Relaxed structures from a DFT study of a regular Al-O bond near the interface of amorphous Al2O3 on amorphous SiO2

They can include metastable forms and reference structures, such as a clean host or a free molecule. Learned potentials proposed many of the starting structures, and made any amorphous part.

A reaction's end (Al52H2O149Si35), relaxed in r2SCAN:
238
Lattice="11 0 0 0 11 0 0 0 24.3453" pbc="T T T"
Al 2.41 8.454 0.004
Al 5.368 1.031 0.096
Al 2.509 2.932 0.111
O 2.905 6.379 0.168
Si 7.16 7.441 0.224
O 1.056 1.975 0.344
O 4.217 8.739 0.327
Si 8.929 5.183 0.382
O 4.074 2.167 0.474
O 2.406 10.342 0.536
Al 6.029 4.831 0.553
Al 0.894 0.239 0.741
Al 10.536 2.838 0.83
O 7.683 4.37 1.109
O 9.452 1.572 1.159
O 6.1 6.563 1.152
Al 9.893 7.788 1.204
O 8.134 8.339 1.214
O 9.559 6.072 1.623
Al 3.851 10.062 1.556
O 5.17 0.227 1.71
O 2.661 3.718 1.742
O 1.927 8.055 1.672
Al 2.421 6.367 1.903
O 5.471 4.091 2.03
Al 4.189 2.955 2.146
O 10.943 3.571 2.384
O 0.646 10.888 2.493
Al 8.541 1.288 2.557
O 10.581 8.53 2.58
Al 7.465 9.11 2.8
O 7.524 10.858 2.777
O 1.21 5.579 2.888
Al 5.464 6.815 2.888
O 5.851 8.498 2.917
Al 1.298 9.219 2.87
Al 7.161 4.127 2.962
Al 10.342 5.181 2.956
O 7.119 2.289 3.112
O 3.082 9.975 3.122
Al 5.957 0.888 3.225
Al 1.547 3.736 3.163
O 3.719 6.474 3.161
O 4.427 2.014 3.617
O 8.785 4.416 3.651
Al 0.363 0.886 3.917
O 9.645 1.371 3.945
O 1.664 2.052 3.892
O 6.366 5.605 3.878
O 8.46 8.394 4.041
O 10.216 6.273 4.316
Al 10.267 8.002 4.319
O 2.785 4.133 4.417
O 1.018 8.601 4.524
Al 3.857 10.383 4.633
O 5.569 10.909 4.69
Al 3.058 5.821 4.773
Al 3.151 2.4 4.984
Al 9.175 5.176 5.319
Al 9.46 2.366 5.391
O 10.868 3.366 5.432
O 3.581 8.849 5.444
O 0.271 10.931 5.471
O 3.005 0.599 5.595
Al 6.242 5.927 5.694
Al 7.952 8.173 5.737
O 4.421 5.81 5.848
O 6.169 7.758 5.93
O 8.333 3.59 5.974
O 8.009 6.343 5.973
Al 1.94 8.404 5.997
O 2.015 6.644 6.103
O 7.992 10.019 6.073
O 9.861 8.348 6.177
Al 6.506 10.917 6.219
Al 9.709 10.418 6.443
Al 1.62 0.202 6.613
O 9.467 1.232 6.717
O 3.512 3 6.682
O 10.301 5.5 6.715
Al 4.749 8.428 6.661
O 6.538 1.569 6.883
O 6.075 4.545 6.941
Al 10.971 3.953 7.062
Al 7.174 3.225 7.189
Al 4.325 4.568 7.286
O 5.58 9.905 7.264
O 1.803 9.604 7.368
O 1.238 1.504 7.711
O 1.526 4.286 7.706
Al 9.882 6.92 7.653
H 6.098 1.416 7.842
Al 1.887 6.003 7.816
O 3.926 8.31 8.159
O 10.002 10.491 8.205
Al 2.471 2.87 8.299
Al 10.475 1.308 8.353
O 10.09 3.107 8.377
O 3.535 5.795 8.376
O 0.518 6.99 8.472
O 8.739 8.094 8.512
O 8.817 5.655 8.752
O 7.354 3.348 8.961
O 4.132 3.581 9.007
Al 5.669 9.215 8.961
Al 2.759 9.405 9.034
H 4.816 0.897 9.094
O 5.629 1.426 9.136
Al 8.819 9.691 9.246
Al 8.973 4.021 9.409
Al 7.814 6.899 9.421
O 7.121 10.222 9.433
O 6.216 7.625 9.559
O 4.399 10.096 9.724
Al 5.73 3.427 9.841
O 1.852 2.722 9.979
O 2.213 10.811 10.084
O 10.757 1.056 10.176
Al 3.697 5.264 10.174
O 1.754 5.43 10.266
Al 0.78 6.929 10.262
O 2.074 8.189 10.294
O 5.572 5.112 10.435
Al 6.654 0.695 10.479
Al 1.49 1.223 10.849
O 8.264 1.232 10.814
O 9.44 9.866 10.838
O 9.649 4.079 10.993
O 7.831 6.636 11.144
O 10.342 7.255 11.124
Si 9.598 0.413 11.188
O 4.048 6.81 11.185
Al 5.895 6.753 11.235
O 5.94 2.485 11.299
Al 1.492 3.921 11.339
Al 3.802 10.614 11.277
Si 2.951 7.896 11.704
O 3.286 4.091 11.779
O 5.63 10.986 11.79
O 3.005 0.948 12.119
Si 9.109 7.056 12.129
O 0.869 2.308 12.232
O 3.537 9.233 12.273
Si 9.138 4.295 12.515
O 7.537 4.096 12.561
O 10.056 0.622 12.72
O 0.824 4.814 12.7
O 1.871 7.207 12.665
Si 6.396 3.018 12.77
O 6.052 7.638 12.752
O 9.351 5.784 13.085
O 8.601 8.248 13.089
Si 6.011 0.238 13.388
Si 10.713 1.972 13.352
Si 3.633 3.986 13.384
O 6.828 1.641 13.53
O 9.694 3.182 13.513
O 5.231 3.843 13.536
Si 1.548 5.904 13.597
Si 3.175 1.071 13.745
Si 7.093 8.375 13.722
O 6.831 9.982 13.91
O 3.021 2.643 14.086
O 2.979 5.276 14.127
O 4.613 0.465 14.153
O 2.109 0.153 14.525
O 0.611 6.45 14.772
O 0.098 1.667 14.881
O 7.072 7.777 15.228
Si 1.029 0.603 15.64
Si 10.936 6.539 16.213
O 0.216 10.354 16.211
O 9.768 5.437 16.451
O 10.277 7.995 16.488
O 1.788 1.319 16.849
Si 6.86 7.874 16.817
O 5.374 7.341 17.183
O 1.117 6.308 17.28
Si 10.65 9.33 17.316
O 7.085 9.448 17.288
O 8.154 1.202 17.628
O 7.76 6.746 17.556
O 1.719 3.771 17.668
Si 8.808 5.541 17.761
O 3.194 8.379 17.914
O 8.164 4.037 17.975
Si 1.856 2.248 18.141
O 9.421 9.979 18.119
Si 7.945 10.604 18.092
Si 1.857 5.27 18.244
O 3.41 5.737 18.256
Si 4.212 7.159 18.257
O 0.689 8.967 18.485
Si 7.995 2.54 18.604
O 3.289 2.019 18.866
O 9.726 6.089 18.99
Si 2.191 9.013 19.005
O 0.735 1.769 19.238
O 6.506 2.302 19.237
O 2.585 10.533 19.292
O 7.249 10.775 19.559
O 1.11 5.256 19.695
O 4.744 7.3 19.804
Si 3.312 0.807 19.941
O 9.041 2.458 19.869
Si 6.315 0.968 20.16
O 4.812 0.421 20.255
Si 10.671 5.767 20.266
O 2.355 8.114 20.342
Si 0.793 1.425 20.838
Si 3.7 7.535 21.03
O 9.741 4.735 21.084
O 2.38 1.262 21.215
Si 9.575 3.168 21.239
O 10.987 0.117 21.314
O 10.998 6.879 21.358
O 0.055 2.622 21.627
O 6.632 1.365 21.666
O 3.41 6.209 21.891
O 4.333 8.644 22.023
O 9.902 8.992 22.149
O 8.545 2.896 22.452
Si 0.026 7.9 22.591
Si 10.106 10.531 22.558
O 8.689 0.276 22.738
Si 7.721 1.556 22.825
O 1.533 8.408 22.889
O 2.501 4.1 23.228
Si 3.451 5.389 23.279
Si 5.084 9.173 23.317
O 5.153 10.745 23.342
O 6.498 8.393 23.487
O 4.978 4.925 23.581
O 8.032 6.258 23.847
O 10.542 7.359 24.038
O 10.82 10.512 23.994
O 6.89 1.777 24.19
O 10.047 4.207 24.201

A reaction's end (Al52H2O149Si35), relaxed in r2SCAN:
238
Lattice="11 0 0 0 11 0 0 0 24.3453" pbc="T T T"
Al 5.375 1.029 0.11
Al 2.52 2.942 0.108
O 2.899 6.381 0.149
Si 7.147 7.429 0.22
O 4.207 8.74 0.318
O 1.065 1.989 0.351
Si 8.925 5.173 0.383
O 4.076 2.165 0.483
Al 6.03 4.818 0.56
O 2.398 10.337 0.556
Al 0.895 0.254 0.749
Al 10.538 2.835 0.841
O 7.686 4.368 1.126
O 6.091 6.553 1.15
O 9.459 1.571 1.188
Al 9.874 7.789 1.183
O 8.114 8.329 1.213
O 9.573 6.066 1.612
Al 3.856 10.053 1.567
O 5.174 0.223 1.719
O 2.677 3.743 1.731
O 1.901 8.041 1.656
Al 2.418 6.357 1.887
O 5.474 4.095 2.046
Al 4.193 2.953 2.156
O 10.949 3.572 2.394
O 0.635 10.902 2.497
Al 8.546 1.285 2.586
O 10.547 8.551 2.553
Al 7.447 9.111 2.805
Al 1.282 9.23 2.837
O 7.526 10.855 2.777
O 1.221 5.575 2.901
Al 5.471 6.804 2.884
O 5.833 8.493 2.913
Al 7.168 4.121 2.977
Al 10.348 5.182 2.958
O 7.122 2.288 3.115
O 3.725 6.462 3.134
O 3.084 9.947 3.132
Al 1.563 3.724 3.154
Al 5.962 0.883 3.252
O 4.439 2.011 3.623
O 8.797 4.405 3.674
O 1.704 2.033 3.845
Al 0.367 0.911 3.929
O 6.397 5.622 3.886
O 9.633 1.36 3.986
O 8.427 8.39 4.053
O 10.199 6.283 4.304
Al 10.236 8.012 4.289
O 2.791 4.111 4.415
O 0.996 8.592 4.471
Al 3.875 10.364 4.64
Al 3.074 5.799 4.731
O 5.579 10.881 4.696
Al 3.17 2.382 4.987
Al 9.163 5.186 5.326
Al 9.467 2.322 5.465
O 10.966 3.185 5.505
O 3.558 8.835 5.48
O 0.289 10.931 5.468
O 3.009 0.581 5.596
Al 6.255 5.938 5.712
O 4.433 5.778 5.803
Al 7.945 8.2 5.766
Al 1.893 8.375 5.927
O 8.036 6.369 6.01
O 2.017 6.624 6.046
O 6.153 7.751 6.018
O 8.419 3.612 6.054
O 9.897 8.354 6.144
O 8 10.021 6.111
Al 6.521 0.001 6.271
Al 9.736 10.394 6.442
Al 1.63 0.182 6.612
O 3.541 2.991 6.693
O 10.387 5.451 6.66
Al 4.728 8.477 6.708
O 9.484 1.189 6.795
O 6.542 1.622 6.811
O 6.112 4.562 6.93
Al 0.009 3.89 7.08
Al 7.159 3.18 7.189
O 5.557 9.945 7.25
Al 4.367 4.565 7.254
O 1.763 9.534 7.335
Al 9.951 6.856 7.612
O 1.565 4.246 7.739
Al 1.908 5.958 7.731
O 1.305 1.454 7.765
O 10.202 10.424 8.178
Al 2.548 2.841 8.321
O 3.572 5.881 8.284
O 3.996 8.496 8.324
Al 10.535 1.271 8.369
O 10.169 3.071 8.444
H 5.738 1.453 8.517
O 0.59 6.941 8.453
O 8.886 8.024 8.492
O 8.957 5.625 8.75
Al 5.767 9.166 8.89
O 7.38 3.425 8.963
O 4.178 3.676 9.018
Al 2.571 9.323 8.979
Al 9.024 9.611 9.19
O 7.347 10.114 9.155
Al 8.997 3.992 9.405
Al 7.914 6.857 9.379
O 6.304 7.552 9.431
O 5.698 1.587 9.486
Al 5.799 3.425 9.897
O 1.966 2.677 10.024
O 2.519 10.81 9.984
Al 3.784 5.34 10.065
O 5.107 10.126 10.113
O 10.797 0.988 10.212
Al 0.824 6.84 10.249
Al 6.609 0.261 10.327
O 1.877 5.394 10.275
O 2.023 8.195 10.315
O 5.619 5.151 10.443
O 9.532 9.805 10.822
O 8.139 1.022 10.852
Al 1.566 1.178 10.861
O 9.426 4.03 11.059
O 7.883 6.68 11.119
O 4.095 6.884 11.091
O 10.408 7.225 11.119
Si 9.566 0.361 11.197
Al 5.95 6.821 11.163
Al 3.937 10.646 11.268
Al 1.622 3.897 11.387
O 5.775 2.84 11.643
H 5.561 1.857 11.691
Si 2.986 7.915 11.691
O 5.645 0.41 11.954
O 3.321 4.083 11.971
Si 9.155 7.093 12.113
O 2.981 0.873 12.164
O 0.887 2.301 12.233
O 3.558 9.265 12.237
Si 9.092 4.341 12.597
O 0.793 4.854 12.626
O 6.095 7.785 12.646
O 10.018 0.643 12.72
O 1.978 7.183 12.691
O 7.492 4.284 12.888
O 9.392 5.84 13.091
O 8.643 8.298 13.064
Si 6.332 3.268 13.163
Si 10.707 1.983 13.336
O 9.7 3.203 13.536
Si 6.041 0.392 13.553
Si 3.557 3.997 13.581
Si 1.475 5.918 13.594
Si 7.127 8.474 13.664
Si 3.158 0.999 13.803
O 6.742 1.841 13.83
O 5.145 4.041 13.919
O 6.917 10.102 13.857
O 3.031 2.567 14.172
O 4.597 0.414 14.267
O 2.779 5.217 14.31
O 2.078 0.089 14.566
O 0.486 6.546 14.688
O 0.097 1.663 14.861
O 7.027 7.864 15.163
Si 0.995 0.6 15.656
Si 10.876 6.58 16.163
O 0.16 10.379 16.247
O 9.724 5.462 16.412
O 10.217 8.024 16.502
Si 6.827 7.926 16.76
O 1.752 1.337 16.853
O 5.335 7.417 17.136
O 1.097 6.325 17.177
O 7.076 9.492 17.241
Si 10.608 9.342 17.347
O 7.708 6.769 17.48
O 8.133 1.229 17.617
O 1.719 3.805 17.638
Si 8.761 5.574 17.72
O 8.123 4.067 17.948
O 3.172 8.45 17.918
Si 1.836 2.286 18.13
Si 7.92 10.632 18.084
Si 1.831 5.319 18.18
O 3.379 5.802 18.204
Si 4.188 7.219 18.227
O 9.388 9.995 18.162
O 0.659 8.96 18.5
Si 7.965 2.571 18.589
O 3.269 2.041 18.847
O 9.67 6.14 18.949
Si 2.161 9.045 19.024
O 0.713 1.84 19.237
O 6.476 2.325 19.223
O 2.519 10.571 19.329
O 7.199 10.794 19.537
O 1.069 5.331 19.622
O 9.012 2.498 19.849
O 4.733 7.326 19.773
Si 3.277 0.846 19.943
Si 6.28 0.992 20.148
O 4.776 0.449 20.25
Si 10.634 5.826 20.217
O 2.351 8.127 20.344
Si 0.771 1.483 20.834
O 9.725 4.78 21.041
Si 3.704 7.547 21.016
O 2.361 1.339 21.213
Si 9.538 3.218 21.219
O 10.993 0.154 21.297
O 10.961 6.935 21.312
O 0.006 2.658 21.63
O 6.614 1.375 21.651
O 3.43 6.215 21.877
O 4.333 8.658 22.011
O 9.889 9.044 22.138
O 8.484 2.969 22.416
Si 10.111 10.581 22.547
Si 0 7.933 22.57
O 8.709 0.356 22.721
Si 7.701 1.605 22.805
O 1.512 8.415 22.885
O 2.513 4.1 23.212
Si 3.46 5.392 23.267
Si 5.082 9.173 23.314
O 5.17 10.744 23.35
O 6.488 8.376 23.477
O 4.983 4.923 23.583
O 8.021 6.241 23.849
O 10.499 7.374 24.004
O 10.83 10.551 23.978
O 6.876 1.811 24.175
O 10.039 4.192 24.201
Al 2.399 8.457 24.342

A reaction's end (Al52H2O149Si35), relaxed in r2SCAN:
238
Lattice="11 0 0 0 11 0 0 0 24.3453" pbc="T T T"
Al 2.381 8.464 0.018
Al 5.347 1.014 0.12
Al 2.49 2.921 0.1
O 2.873 6.371 0.17
Si 7.129 7.448 0.238
O 1.032 1.97 0.345
O 4.189 8.73 0.341
Si 8.891 5.181 0.4
O 4.067 2.175 0.478
Al 5.995 4.848 0.572
O 2.39 10.339 0.577
Al 0.873 0.236 0.762
Al 10.502 2.83 0.827
O 7.644 4.369 1.121
O 9.436 1.55 1.167
O 6.067 6.575 1.167
Al 9.856 7.786 1.222
O 8.097 8.344 1.234
O 9.514 6.071 1.643
Al 3.833 10.03 1.602
O 5.137 0.208 1.728
O 2.632 3.73 1.713
O 1.867 8.046 1.668
Al 2.378 6.362 1.898
Al 4.162 2.977 2.142
O 5.431 4.134 2.06
O 10.893 3.566 2.381
O 0.627 10.879 2.512
Al 8.507 1.283 2.563
O 10.524 8.532 2.605
Al 7.421 9.109 2.831
O 7.491 10.854 2.788
O 1.155 5.576 2.86
Al 5.429 6.806 2.906
Al 1.257 9.205 2.88
Al 7.127 4.132 2.989
Al 10.301 5.173 2.973
O 5.807 8.491 2.952
O 7.083 2.291 3.1
Al 1.508 3.737 3.125
Al 5.919 0.885 3.25
O 3.677 6.483 3.159
O 3.072 9.882 3.173
O 4.407 2.021 3.595
O 8.752 4.409 3.676
Al 0.331 0.899 3.928
O 1.637 2.059 3.852
O 6.36 5.636 3.913
O 9.602 1.361 3.959
O 8.396 8.379 4.079
O 10.196 6.252 4.349
Al 10.208 7.984 4.335
O 2.754 4.138 4.354
O 0.986 8.561 4.519
Al 3.852 10.32 4.678
O 5.542 10.876 4.697
Al 3.044 5.802 4.765
Al 3.137 2.41 4.928
Al 9.394 2.355 5.413
O 10.838 3.316 5.427
Al 9.154 5.15 5.356
O 2.956 0.588 5.53
O 0.252 10.918 5.466
O 3.559 8.843 5.631
Al 6.24 5.956 5.746
O 4.417 5.791 5.811
Al 7.906 8.211 5.796
O 8.303 3.603 6.015
O 8.028 6.378 6.007
Al 1.87 8.35 5.986
O 1.986 6.602 6.118
O 7.971 10.041 6.091
Al 6.508 0.029 6.244
O 6.13 7.747 6.159
O 9.842 8.346 6.183
Al 9.697 10.422 6.431
Al 1.616 0.193 6.607
O 3.542 3.094 6.574
O 9.41 1.215 6.737
O 6.388 1.65 6.76
O 10.302 5.427 6.759
Al 4.735 8.52 6.89
O 6.096 4.622 7.01
Al 0.024 3.872 7.056
Al 7.069 3.167 7.162
Al 4.33 4.611 7.251
O 5.619 9.987 7.297
H 4.385 1.399 7.444
O 1.691 9.538 7.369
O 1.146 1.508 7.648
Al 9.804 6.876 7.619
O 1.586 4.197 7.715
Al 1.831 5.923 7.828
O 3.692 1.135 8.081
Al 2.599 2.697 8.239
O 10.092 10.473 8.183
Al 10.462 1.304 8.33
O 3.536 5.921 8.329
O 10.093 3.092 8.375
O 0.459 6.948 8.462
O 8.741 8.103 8.515
O 4.002 8.743 8.534
H 4.203 0.685 8.842
O 8.707 5.684 8.758
O 7.353 3.296 8.961
O 4.279 3.681 8.969
Al 2.425 9.362 9.031
Al 5.72 9.537 9.03
Al 8.925 9.691 9.231
Al 8.973 4.039 9.345
Al 7.744 6.978 9.432
O 7.304 10.368 9.37
O 6.216 7.884 9.655
O 5.032 0.028 9.804
O 1.965 2.676 9.943
Al 5.841 3.651 9.852
Al 3.725 5.319 10.11
O 2.421 10.788 10.065
O 10.828 1.01 10.178
O 1.768 5.422 10.183
Al 0.69 6.844 10.239
O 1.91 8.173 10.316
O 5.638 5.281 10.43
Al 6.681 0.616 10.578
Al 1.579 1.208 10.829
O 9.525 9.836 10.838
O 9.779 4.138 10.888
O 8.301 1.196 10.964
O 5.918 2.374 11.109
O 4.009 6.836 11.147
Si 9.667 0.381 11.217
O 7.792 6.728 11.163
O 10.332 7.22 11.186
Al 4.01 10.748 11.232
Al 1.541 3.915 11.265
Al 5.868 6.937 11.265
Si 2.918 7.928 11.649
O 3.337 4.116 11.693
O 3.673 9.254 11.99
O 5.807 10.882 11.994
O 3.108 0.957 12.129
O 0.952 2.327 12.197
O 7.591 3.964 12.229
Si 9.075 7.048 12.162
Si 9.179 4.261 12.387
Si 6.439 2.945 12.609
O 0.902 4.883 12.612
O 10.212 0.574 12.728
O 1.952 7.316 12.765
O 6.042 7.757 12.816
O 9.271 5.719 13.059
O 8.617 8.23 13.162
Si 10.794 1.977 13.316
O 5.316 3.847 13.343
Si 3.707 4.006 13.291
O 9.719 3.148 13.393
O 6.871 1.677 13.522
Si 6.113 0.229 13.551
Si 1.62 5.928 13.573
Si 3.26 1.093 13.761
Si 7.122 8.399 13.819
O 3.124 2.679 14.046
O 3.068 5.291 14.05
O 4.679 0.489 14.247
O 6.936 10.005 14.153
O 2.154 0.194 14.506
O 0.661 6.362 14.776
O 0.172 1.742 14.859
O 7.085 7.707 15.279
Si 1.06 0.633 15.618
O 0.216 10.383 16.145
Si 10.97 6.514 16.209
O 10.336 7.992 16.425
O 9.782 5.436 16.457
O 1.815 1.308 16.85
Si 6.87 7.837 16.867
O 5.392 7.284 17.224
O 1.128 6.292 17.303
Si 10.674 9.338 17.251
O 7.074 9.418 17.318
O 8.159 1.184 17.62
O 7.79 6.731 17.608
O 1.71 3.752 17.681
Si 8.838 5.521 17.78
O 3.206 8.341 17.905
O 8.194 4.015 17.98
O 9.432 9.96 18.055
Si 7.956 10.584 18.088
Si 1.865 2.229 18.152
Si 1.86 5.246 18.268
O 3.416 5.702 18.281
Si 4.215 7.125 18.284
O 0.714 8.997 18.424
Si 8.013 2.518 18.607
O 3.298 2.013 18.88
O 9.761 6.062 19.005
Si 2.203 9.003 18.979
O 0.744 1.728 19.237
O 6.522 2.284 19.237
O 2.623 10.516 19.26
O 7.284 10.764 19.566
O 1.125 5.227 19.723
O 4.726 7.292 19.832
Si 3.33 0.784 19.938
O 9.055 2.423 19.873
O 4.833 0.4 20.241
Si 6.336 0.95 20.163
Si 10.683 5.732 20.294
O 2.331 8.111 20.327
Si 0.8 1.39 20.839
Si 3.667 7.535 21.044
O 9.737 4.698 21.091
O 2.387 1.214 21.212
Si 9.585 3.129 21.248
O 10.974 0.096 21.317
O 10.999 6.838 21.393
O 0.076 2.6 21.622
O 6.637 1.348 21.669
O 3.375 6.207 21.897
O 4.294 8.648 22.035
O 9.898 8.968 22.147
O 8.566 2.842 22.465
Si 0.015 7.88 22.612
Si 10.1 10.505 22.566
O 8.673 0.229 22.75
Si 7.716 1.519 22.841
O 1.519 8.4 22.895
O 2.486 4.087 23.213
Si 3.423 5.385 23.284
Si 5.051 9.172 23.33
O 5.12 10.744 23.347
O 6.467 8.394 23.494
O 4.955 4.931 23.59
O 8.001 6.263 23.864
O 10.822 10.497 23.996
O 10.52 7.359 24.062
O 6.879 1.741 24.2
O 10.006 4.207 24.209

A reaction's end (Al52H2O149Si35), relaxed in r2SCAN:
238
Lattice="11 0 0 0 11 0 0 0 24.3453" pbc="T T T"
Al 5.362 1.024 0.101
Al 2.511 2.936 0.096
O 2.886 6.376 0.128
Si 7.149 7.434 0.207
O 1.056 1.985 0.343
O 4.196 8.735 0.305
Si 8.925 5.178 0.373
O 4.067 2.162 0.475
Al 6.026 4.818 0.548
O 2.389 10.337 0.55
Al 0.883 0.252 0.746
Al 10.533 2.839 0.829
O 7.684 4.373 1.113
O 6.089 6.555 1.129
O 9.454 1.576 1.181
Al 9.875 7.789 1.175
O 8.115 8.331 1.204
O 9.57 6.067 1.607
O 1.892 8.04 1.642
Al 3.851 10.048 1.559
O 5.167 0.218 1.71
O 2.667 3.743 1.718
Al 2.409 6.355 1.861
O 5.471 4.094 2.033
Al 4.186 2.957 2.144
O 10.944 3.583 2.378
O 10.544 8.548 2.547
O 0.627 10.9 2.493
Al 8.542 1.29 2.58
Al 7.447 9.116 2.795
Al 1.277 9.229 2.827
O 7.522 10.86 2.768
O 1.227 5.581 2.906
Al 5.47 6.809 2.859
O 5.833 8.496 2.895
Al 7.17 4.126 2.964
Al 10.344 5.187 2.955
O 7.118 2.293 3.109
Al 1.554 3.72 3.142
O 3.725 6.465 3.095
O 3.08 9.945 3.124
Al 5.956 0.887 3.239
O 4.428 2.011 3.609
O 8.796 4.406 3.672
O 1.689 2.031 3.838
Al 0.36 0.902 3.93
O 6.404 5.633 3.858
O 9.631 1.366 3.98
O 8.425 8.406 4.052
O 10.197 6.292 4.298
Al 10.232 8.022 4.288
O 2.783 4.107 4.399
O 0.985 8.62 4.47
Al 3.869 10.37 4.633
Al 3.051 5.806 4.678
O 5.573 10.89 4.685
Al 3.156 2.379 4.973
Al 9.168 5.198 5.325
Al 9.462 2.341 5.451
O 10.954 3.22 5.488
O 3.555 8.843 5.475
O 0.284 10.941 5.48
O 2.998 0.585 5.591
O 4.423 5.765 5.736
Al 6.248 5.943 5.68
Al 7.936 8.207 5.763
Al 1.889 8.403 5.923
O 8.028 6.376 5.996
O 1.992 6.642 5.988
O 6.141 7.748 6.004
O 8.422 3.632 6.058
O 7.994 10.029 6.113
O 9.891 8.357 6.151
Al 6.514 0.012 6.261
Al 9.726 10.412 6.448
Al 1.627 0.195 6.627
O 3.517 2.992 6.681
O 10.395 5.477 6.665
Al 4.723 8.48 6.704
O 9.482 1.211 6.783
O 6.547 1.636 6.797
O 6.095 4.569 6.901
Al 10.995 3.9 7.075
Al 7.155 3.198 7.183
Al 4.345 4.565 7.183
O 5.556 9.945 7.231
O 1.765 9.548 7.351
Al 1.864 5.971 7.648
Al 9.943 6.882 7.622
O 1.548 4.258 7.749
O 1.294 1.472 7.775
O 3.543 5.929 8.166
O 10.161 10.448 8.188
Al 2.539 2.86 8.335
O 3.982 8.488 8.312
Al 10.516 1.288 8.374
O 10.154 3.09 8.431
H 5.778 1.489 8.48
O 0.591 6.924 8.471
O 8.87 8.057 8.497
O 8.944 5.654 8.739
Al 5.729 9.214 8.896
O 7.372 3.463 8.957
O 4.156 3.742 8.989
Al 2.591 9.35 9.018
Al 8.968 9.649 9.2
O 7.288 10.152 9.207
O 5.689 1.645 9.444
Al 8.992 4.018 9.393
Al 7.896 6.885 9.37
O 6.296 7.606 9.451
Al 5.78 3.441 9.88
Al 3.825 5.478 9.898
O 4.941 10.244 9.975
O 2.426 10.809 10.048
O 1.996 2.674 10.055
O 10.757 1.027 10.215
O 1.979 5.391 10.326
Al 0.856 6.81 10.262
O 2.03 8.181 10.344
Al 6.539 0.336 10.353
O 5.608 5.195 10.379
O 9.486 9.836 10.828
O 8.102 1.083 10.851
Al 1.529 1.177 10.886
O 9.464 4.03 11.035
O 7.891 6.685 11.105
O 4.12 6.919 11.058
Si 9.519 0.396 11.194
Al 5.966 6.842 11.169
O 10.445 7.178 11.163
Al 3.935 10.676 11.305
Al 1.663 3.88 11.422
O 5.459 2.902 11.637
Si 3.007 7.917 11.712
H 4.439 3.254 11.775
O 5.657 0.224 11.945
Si 9.162 7.053 12.122
O 2.969 0.879 12.232
O 0.869 2.305 12.247
O 3.319 3.886 12.171
O 3.573 9.27 12.246
Si 9.036 4.287 12.56
O 0.84 4.863 12.635
O 9.993 0.645 12.716
O 7.422 4.162 12.718
O 6.113 7.764 12.671
O 2.084 7.155 12.77
Si 6.248 3.176 13.087
O 9.315 5.776 13.09
O 8.668 8.261 13.078
Si 10.685 1.976 13.34
Si 6.047 0.322 13.513
O 9.666 3.189 13.532
Si 1.5 5.906 13.637
O 6.752 1.778 13.728
Si 7.154 8.45 13.687
Si 3.528 3.892 13.806
Si 3.161 0.926 13.873
O 6.949 10.066 13.912
O 5.142 3.922 14.011
O 4.621 0.365 14.278
O 3.002 2.468 14.374
O 2.746 5.157 14.426
O 2.074 0.008 14.622
O 0.463 6.54 14.682
O 0.103 1.643 14.853
O 7.059 7.814 15.177
Si 0.968 0.566 15.668
Si 10.854 6.562 16.162
O 0.088 10.371 16.248
O 9.705 5.442 16.409
O 10.193 8 16.512
Si 6.826 7.893 16.768
O 1.704 1.297 16.882
O 5.325 7.391 17.118
O 1.082 6.301 17.168
O 7.067 9.459 17.254
Si 10.581 9.321 17.356
O 7.69 6.735 17.509
O 8.134 1.194 17.635
O 1.705 3.784 17.633
Si 8.752 5.544 17.726
O 3.17 8.438 17.908
O 8.124 4.035 17.952
Si 1.812 2.267 18.139
Si 7.906 10.599 18.101
Si 1.821 5.3 18.172
O 3.368 5.786 18.188
Si 4.18 7.201 18.212
O 9.369 9.951 18.2
O 0.658 8.945 18.485
Si 7.961 2.542 18.598
O 3.249 2.026 18.851
O 9.67 6.109 18.948
Si 2.157 9.032 19.013
O 6.469 2.303 19.224
O 0.695 1.839 19.258
O 2.509 10.557 19.33
O 7.176 10.768 19.549
O 1.071 5.315 19.621
O 4.729 7.308 19.758
Si 3.262 0.833 19.948
O 9.002 2.478 19.865
Si 6.267 0.975 20.154
Si 10.635 5.807 20.216
O 4.761 0.44 20.259
O 2.347 8.112 20.332
Si 0.758 1.466 20.849
O 9.733 4.762 21.048
Si 3.702 7.533 21.002
O 2.349 1.321 21.221
Si 9.53 3.203 21.23
O 10.985 0.132 21.304
O 10.955 6.927 21.303
O 6.604 1.366 21.655
O 10.991 2.633 21.656
O 3.425 6.201 21.86
O 4.333 8.643 21.997
O 9.871 9.028 22.147
O 8.469 2.964 22.425
Si 10.994 7.923 22.562
Si 10.098 10.565 22.553
O 8.7 0.348 22.724
Si 7.691 1.597 22.808
O 1.503 8.421 22.869
O 2.506 4.091 23.198
Si 3.452 5.384 23.252
Si 5.073 9.169 23.302
O 5.149 10.741 23.338
O 6.486 8.385 23.47
O 4.975 4.917 23.573
O 8.024 6.248 23.837
O 10.51 7.359 24.002
O 10.814 10.535 23.986
O 6.867 1.8 24.179
O 10.038 4.197 24.188
Al 2.387 8.464 24.328
